Relaxed structures from a DFT study of MoO(CH2CHCH2) adsorbed on Mo(110) precovered with 10.7 O per nm²

They can include metastable forms and reference structures, such as a clean host or a free molecule. Learned potentials proposed many of the starting structures, and made any amorphous part.

A slab (C3H5Mo65O13), relaxed in rev-vdW-DF2 with the first 32 atoms held:
86
Lattice="10.9074 0 0 -3.6358 10.2836 0 0 0 25" pbc="T T F"
Mo 0 0 6
Mo 2.727 0 6
Mo 5.454 0 6
Mo 8.181 0 6
Mo -0.909 2.571 6
Mo 1.818 2.571 6
Mo 4.545 2.571 6
Mo 7.272 2.571 6
Mo -1.818 5.142 6
Mo 0.909 5.142 6
Mo 3.636 5.142 6
Mo 6.363 5.142 6
Mo -2.727 7.713 6
Mo 0 7.713 6
Mo 2.727 7.713 6
Mo 5.454 7.713 6
Mo 0.909 1.285 8.226
Mo 3.636 1.285 8.226
Mo 6.363 1.285 8.226
Mo 9.089 1.285 8.226
Mo 0 3.856 8.226
Mo 2.727 3.856 8.226
Mo 5.454 3.856 8.226
Mo 8.181 3.856 8.226
Mo -0.909 6.427 8.226
Mo 1.818 6.427 8.226
Mo 4.545 6.427 8.226
Mo 7.272 6.427 8.226
Mo -1.818 8.998 8.226
Mo 0.909 8.998 8.226
Mo 3.636 8.998 8.226
Mo 6.363 8.998 8.226
Mo 2.739 0.018 10.414
Mo 9.953 2.543 10.409
Mo 0.956 5.088 10.418
Mo -2.648 7.718 10.434
Mo 1.802 2.571 10.457
Mo 4.527 2.604 10.518
Mo 7.229 2.596 10.532
Mo -1.771 5.131 10.486
Mo 3.675 5.124 10.496
Mo 6.415 5.151 10.467
Mo 0.063 7.691 10.463
Mo 2.785 7.689 10.463
Mo 5.53 7.734 10.469
Mo -3.619 10.263 10.484
Mo 1.821 10.267 10.48
Mo 4.54 10.272 10.476
Mo 0.819 1.197 12.639
Mo -0.299 3.555 12.624
Mo -0.619 6.276 12.586
Mo 4.883 6.473 12.634
Mo 7.573 6.493 12.638
Mo 9.034 1.144 12.687
Mo 3.564 1.193 12.655
Mo 6.307 1.22 12.745
Mo 2.072 6.479 12.676
Mo -1.62 8.976 12.706
Mo 1.054 8.966 12.685
Mo 3.782 8.957 12.732
Mo 2.272 3.823 12.83
Mo 6.576 8.896 12.829
Mo 7.702 3.847 12.893
Mo 4.973 3.828 12.96
O 0.81 5.064 13.646
O 6.325 5.219 13.689
O 3.567 5.286 13.72
O 9.141 2.897 13.842
O 4.869 0.281 13.896
O 7.635 0.305 13.94
O 10.403 0.323 13.922
O 2.144 0.374 13.877
O 3.557 2.777 13.928
O 5.115 8.049 13.94
O 2.352 8.051 13.922
O 6.337 2.775 14.014
O -1.944 5.947 14.185
Mo -2.115 7.771 14.703
H 1.055 0.114 16.031
H 6.309 8.992 15.991
C 7.274 8.551 16.236
C -2.498 9.365 16.385
H -0.328 9.467 16.399
C -1.204 8.826 16.5
H 7.23 7.569 16.731
H -1.051 7.884 17.049

A slab (C3H5Mo65O13), relaxed in rev-vdW-DF2 with the first 32 atoms held:
86
Lattice="10.9074 0 0 -3.6358 10.2836 0 0 0 25" pbc="T T F"
Mo 0 0 6
Mo 2.727 0 6
Mo 5.454 0 6
Mo 8.181 0 6
Mo -0.909 2.571 6
Mo 1.818 2.571 6
Mo 4.545 2.571 6
Mo 7.272 2.571 6
Mo -1.818 5.142 6
Mo 0.909 5.142 6
Mo 3.636 5.142 6
Mo 6.363 5.142 6
Mo -2.727 7.713 6
Mo 0 7.713 6
Mo 2.727 7.713 6
Mo 5.454 7.713 6
Mo 0.909 1.285 8.226
Mo 3.636 1.285 8.226
Mo 6.363 1.285 8.226
Mo 9.089 1.285 8.226
Mo 0 3.856 8.226
Mo 2.727 3.856 8.226
Mo 5.454 3.856 8.226
Mo 8.181 3.856 8.226
Mo -0.909 6.427 8.226
Mo 1.818 6.427 8.226
Mo 4.545 6.427 8.226
Mo 7.272 6.427 8.226
Mo -1.818 8.998 8.226
Mo 0.909 8.998 8.226
Mo 3.636 8.998 8.226
Mo 6.363 8.998 8.226
Mo 7.266 2.545 10.448
Mo 1.837 10.258 10.442
Mo 1.863 2.543 10.459
Mo -0.891 2.553 10.462
Mo 4.552 2.555 10.46
Mo -1.802 5.127 10.453
Mo 0.944 5.126 10.461
Mo 3.666 5.123 10.47
Mo 6.405 5.118 10.498
Mo -2.714 7.686 10.489
Mo 0.016 7.712 10.465
Mo 2.751 7.687 10.475
Mo 5.485 7.689 10.498
Mo -3.607 10.266 10.465
Mo -0.896 10.277 10.464
Mo 4.572 10.262 10.471
Mo 6.446 1.236 12.631
Mo 0.144 3.85 12.594
Mo 0.978 8.939 12.646
Mo 3.754 1.203 12.72
Mo 9.163 1.169 12.653
Mo 0.945 1.274 12.733
Mo 2.825 3.812 12.734
Mo 5.545 3.794 12.697
Mo -0.822 6.423 12.655
Mo 1.948 6.373 12.697
Mo 4.652 6.367 12.73
Mo 6.446 8.896 12.711
Mo -1.742 8.963 12.707
Mo 8.322 3.747 12.782
Mo 3.661 8.964 12.761
Mo 7.457 6.291 12.853
O 2.332 0.321 13.876
O 7.714 0.329 13.878
O 10.448 0.331 13.888
O 4.143 2.816 13.892
O 6.836 2.811 13.872
O 1.365 2.902 13.876
O 5.962 5.423 13.919
O 3.2 5.454 13.913
O -0.393 8.04 13.862
O 2.25 8.043 13.896
O 5.02 8.009 13.907
O 7.768 7.997 13.911
O 0.19 5.329 14.113
Mo -1.579 4.774 14.722
H 7.14 6.528 15.939
H 6.669 4.101 15.964
C 7.928 5.82 16.189
C 7.64 4.45 16.326
H 8.455 2.436 16.364
C 8.666 3.5 16.467
H -2.108 6.255 16.704
H 9.573 3.755 17.04

A slab (C3H5Mo65O13), relaxed in rev-vdW-DF2 with the first 32 atoms held:
86
Lattice="10.9074 0 0 -3.6358 10.2836 0 0 0 25" pbc="T T F"
Mo 0 0 6
Mo 2.727 0 6
Mo 5.454 0 6
Mo 8.181 0 6
Mo -0.909 2.571 6
Mo 1.818 2.571 6
Mo 4.545 2.571 6
Mo 7.272 2.571 6
Mo -1.818 5.142 6
Mo 0.909 5.142 6
Mo 3.636 5.142 6
Mo 6.363 5.142 6
Mo -2.727 7.713 6
Mo 0 7.713 6
Mo 2.727 7.713 6
Mo 5.454 7.713 6
Mo 0.909 1.285 8.226
Mo 3.636 1.285 8.226
Mo 6.363 1.285 8.226
Mo 9.089 1.285 8.226
Mo 0 3.856 8.226
Mo 2.727 3.856 8.226
Mo 5.454 3.856 8.226
Mo 8.181 3.856 8.226
Mo -0.909 6.427 8.226
Mo 1.818 6.427 8.226
Mo 4.545 6.427 8.226
Mo 7.272 6.427 8.226
Mo -1.818 8.998 8.226
Mo 0.909 8.998 8.226
Mo 3.636 8.998 8.226
Mo 6.363 8.998 8.226
Mo 4.604 2.561 10.43
Mo 7.299 2.556 10.438
Mo -1.754 5.147 10.418
Mo 0.009 7.722 10.444
Mo 2.685 0.011 10.489
Mo 8.153 0.011 10.522
Mo 1.887 2.523 10.461
Mo -0.875 2.565 10.481
Mo 0.989 5.117 10.456
Mo 3.706 5.12 10.467
Mo 6.435 5.147 10.463
Mo 2.738 7.692 10.457
Mo 5.462 7.696 10.483
Mo 8.173 7.699 10.462
Mo 1.775 10.282 10.498
Mo 7.239 10.279 10.484
Mo 0.313 3.809 12.627
Mo 5.834 3.869 12.619
Mo -0.737 6.441 12.563
Mo 3.109 3.812 12.659
Mo 8.554 3.961 12.707
Mo 1.997 6.323 12.723
Mo 4.708 6.347 12.744
Mo -1.877 8.858 12.713
Mo 0.87 8.885 12.66
Mo 3.573 8.862 12.713
Mo 6.325 8.855 12.711
Mo 0.617 1.149 12.768
Mo 3.29 1.118 12.838
Mo 5.989 1.197 12.801
Mo 8.734 1.258 12.803
Mo 7.486 6.338 12.827
O 7.337 2.628 13.634
O 4.575 2.454 13.666
O 1.653 2.709 13.706
O 7.3 0.194 13.896
O 10.093 0.306 13.888
O 3.301 5.388 13.923
O 6.044 5.417 13.948
O -0.511 7.999 13.889
O 2.154 7.99 13.899
O 4.916 7.986 13.931
O 1.994 0.157 13.96
O 0.461 5.433 13.981
O 7.652 7.987 13.973
Mo -1.387 5.054 14.669
H 9.068 2.255 15.79
H 7.041 3.703 15.788
C 9.141 3.309 16.058
C 7.982 4.108 16.17
H 7.207 6.135 16.248
C 8.082 5.495 16.356
H -0.872 3.571 16.649
H -2.005 5.905 16.968

A slab (C3H5Mo65O13), relaxed in rev-vdW-DF2 with the first 32 atoms held:
86
Lattice="10.9074 0 0 -3.6358 10.2836 0 0 0 25" pbc="T T F"
Mo 0 0 6
Mo 2.727 0 6
Mo 5.454 0 6
Mo 8.181 0 6
Mo -0.909 2.571 6
Mo 1.818 2.571 6
Mo 4.545 2.571 6
Mo 7.272 2.571 6
Mo -1.818 5.142 6
Mo 0.909 5.142 6
Mo 3.636 5.142 6
Mo 6.363 5.142 6
Mo -2.727 7.713 6
Mo 0 7.713 6
Mo 2.727 7.713 6
Mo 5.454 7.713 6
Mo 0.909 1.285 8.226
Mo 3.636 1.285 8.226
Mo 6.363 1.285 8.226
Mo 9.089 1.285 8.226
Mo 0 3.856 8.226
Mo 2.727 3.856 8.226
Mo 5.454 3.856 8.226
Mo 8.181 3.856 8.226
Mo -0.909 6.427 8.226
Mo 1.818 6.427 8.226
Mo 4.545 6.427 8.226
Mo 7.272 6.427 8.226
Mo -1.818 8.998 8.226
Mo 0.909 8.998 8.226
Mo 3.636 8.998 8.226
Mo 6.363 8.998 8.226
Mo 2.75 0.005 10.447
Mo 6.377 5.122 10.444
Mo -2.705 7.703 10.44
Mo -0.882 2.553 10.47
Mo 1.835 2.572 10.477
Mo 4.571 2.559 10.474
Mo 7.296 2.557 10.487
Mo -1.804 5.122 10.464
Mo 0.93 5.126 10.458
Mo 3.649 5.136 10.483
Mo 0.015 7.707 10.458
Mo 2.752 7.696 10.452
Mo 5.489 7.694 10.459
Mo 4.592 10.246 10.49
Mo -3.597 10.252 10.495
Mo 1.853 10.263 10.495
Mo -0.911 6.328 12.608
Mo 4.567 6.333 12.645
Mo 3.75 1.244 12.712
Mo 6.499 1.205 12.743
Mo 9.208 1.219 12.724
Mo 1.037 1.259 12.713
Mo 5.501 3.747 12.71
Mo 8.232 3.737 12.696
Mo 0.043 3.804 12.74
Mo 2.783 3.787 12.726
Mo 1.804 6.405 12.731
Mo 7.217 6.351 12.668
Mo 3.83 8.881 12.719
Mo 1.062 8.991 12.655
Mo 6.576 8.909 12.76
Mo -1.619 8.956 12.763
O 7.837 0.219 13.907
O 2.345 0.329 13.923
O 5.071 0.289 13.889
O 10.54 0.292 13.881
O 6.832 2.849 13.911
O 1.371 2.893 13.923
O 4.102 2.868 13.924
O 9.539 2.87 13.917
O 5.854 5.423 13.874
O 0.4 5.49 13.886
O 3.168 5.473 13.866
O 2.345 8.042 13.869
O 8.629 5.78 14.109
Mo -2.404 7.631 14.684
H 5.686 8.802 15.338
C 6.574 8.292 15.726
H -3.283 10.14 16.025
H 6.372 7.278 16.101
C 7.613 9.077 16.285
C -2.109 8.503 16.759
H -1.249 9.133 16.992
H -2.122 7.509 17.232

A slab (C3H5Mo65O13), relaxed in rev-vdW-DF2 with the first 32 atoms held:
86
Lattice="10.9074 0 0 -3.6358 10.2836 0 0 0 25" pbc="T T F"
Mo 0 0 6
Mo 2.727 0 6
Mo 5.454 0 6
Mo 8.181 0 6
Mo -0.909 2.571 6
Mo 1.818 2.571 6
Mo 4.545 2.571 6
Mo 7.272 2.571 6
Mo -1.818 5.142 6
Mo 0.909 5.142 6
Mo 3.636 5.142 6
Mo 6.363 5.142 6
Mo -2.727 7.713 6
Mo 0 7.713 6
Mo 2.727 7.713 6
Mo 5.454 7.713 6
Mo 0.909 1.285 8.226
Mo 3.636 1.285 8.226
Mo 6.363 1.285 8.226
Mo 9.089 1.285 8.226
Mo 0 3.856 8.226
Mo 2.727 3.856 8.226
Mo 5.454 3.856 8.226
Mo 8.181 3.856 8.226
Mo -0.909 6.427 8.226
Mo 1.818 6.427 8.226
Mo 4.545 6.427 8.226
Mo 7.272 6.427 8.226
Mo -1.818 8.998 8.226
Mo 0.909 8.998 8.226
Mo 3.636 8.998 8.226
Mo 6.363 8.998 8.226
Mo 8.208 0.014 10.409
Mo 2.731 7.677 10.404
Mo 5.49 7.686 10.422
Mo 1.855 2.547 10.49
Mo 4.587 2.539 10.502
Mo -0.89 2.568 10.487
Mo 7.276 2.57 10.469
Mo -1.811 5.135 10.481
Mo 0.921 5.125 10.486
Mo 3.664 5.128 10.478
Mo 6.384 5.134 10.476
Mo -2.708 7.697 10.472
Mo 0.007 7.699 10.458
Mo -3.613 10.262 10.478
Mo -0.861 10.252 10.503
Mo 1.86 10.252 10.476
Mo 1.853 6.316 12.643
Mo 3.766 8.9 12.555
Mo 1.07 1.245 12.721
Mo 6.587 1.263 12.748
Mo 9.201 1.282 12.668
Mo 2.818 3.725 12.727
Mo 5.539 3.803 12.726
Mo 8.263 3.843 12.732
Mo -0.86 6.368 12.725
Mo 4.537 6.356 12.676
Mo 7.272 6.432 12.746
Mo 1.046 8.845 12.712
Mo -1.712 8.932 12.719
Mo 6.436 9.028 12.659
Mo 3.804 1.172 12.789
Mo 0.08 3.79 12.752
O 2.356 0.293 13.91
O 10.498 0.357 13.86
O 4.149 2.825 13.919
O 1.4 2.864 13.942
O 6.854 2.878 13.928
O 9.567 2.873 13.915
O 0.482 5.446 13.894
O 3.152 5.438 13.868
O 5.853 5.504 13.901
O 8.622 5.482 13.909
O -0.376 8.009 13.904
O 7.683 8.087 13.896
O 5.108 0.16 14.121
Mo 3.18 9.681 14.709
H 9.161 1.075 15.724
H 5.939 8.912 15.711
C 8.381 0.386 16.044
C 5.003 9.289 16.136
H 4.115 7.307 16.27
C 3.959 8.38 16.393
H 7.586 0.835 16.659
H 3.153 8.663 17.087

A slab (Mo64O12), relaxed in rev-vdW-DF2 with the first 32 atoms held:
76
Lattice="10.9074 0 0 -3.6358 10.2836 0 0 0 25" pbc="T T F"
Mo 0 0 6
Mo 2.727 0 6
Mo 5.454 0 6
Mo 8.181 0 6
Mo -0.909 2.571 6
Mo 1.818 2.571 6
Mo 4.545 2.571 6
Mo 7.272 2.571 6
Mo -1.818 5.142 6
Mo 0.909 5.142 6
Mo 3.636 5.142 6
Mo 6.363 5.142 6
Mo -2.727 7.713 6
Mo 0 7.713 6
Mo 2.727 7.713 6
Mo 5.454 7.713 6
Mo 0.909 1.285 8.226
Mo 3.636 1.285 8.226
Mo 6.363 1.285 8.226
Mo 9.089 1.285 8.226
Mo 0 3.856 8.226
Mo 2.727 3.856 8.226
Mo 5.454 3.856 8.226
Mo 8.181 3.856 8.226
Mo -0.909 6.427 8.226
Mo 1.818 6.427 8.226
Mo 4.545 6.427 8.226
Mo 7.272 6.427 8.226
Mo -1.818 8.998 8.226
Mo 0.909 8.998 8.226
Mo 3.636 8.998 8.226
Mo 6.363 8.998 8.226
Mo -2.701 7.697 10.41
Mo 5.49 7.685 10.445
Mo -0.881 2.554 10.476
Mo 1.827 2.566 10.489
Mo 4.558 2.56 10.483
Mo 7.292 2.559 10.482
Mo -1.793 5.133 10.469
Mo 0.935 5.122 10.46
Mo 3.651 5.135 10.49
Mo 6.391 5.135 10.463
Mo 0.014 7.687 10.457
Mo 2.751 7.691 10.464
Mo 4.582 10.249 10.481
Mo -3.612 10.253 10.488
Mo -0.898 10.264 10.473
Mo 1.839 10.261 10.49
Mo -0.929 6.431 12.584
Mo 6.531 8.898 12.645
Mo 1.029 9.001 12.65
Mo 6.494 1.198 12.727
Mo 9.211 1.208 12.732
Mo 1.042 1.274 12.732
Mo 3.75 1.272 12.737
Mo 8.2 3.722 12.656
Mo 2.767 3.809 12.739
Mo 5.495 3.755 12.725
Mo 4.592 6.328 12.659
Mo 1.816 6.437 12.741
Mo 7.295 6.377 12.668
Mo 3.829 8.876 12.724
Mo -1.643 8.973 12.664
Mo -0.012 3.847 12.754
O 10.553 0.17 13.844
O 2.357 0.245 13.889
O 7.832 0.224 13.889
O 5.064 0.293 13.885
O 6.827 2.846 13.9
O 1.331 2.909 13.919
O 4.087 2.883 13.942
O 9.508 2.877 13.902
O 3.182 5.504 13.873
O 5.972 5.461 13.86
O 0.325 5.559 13.862
O 2.342 8.076 13.861
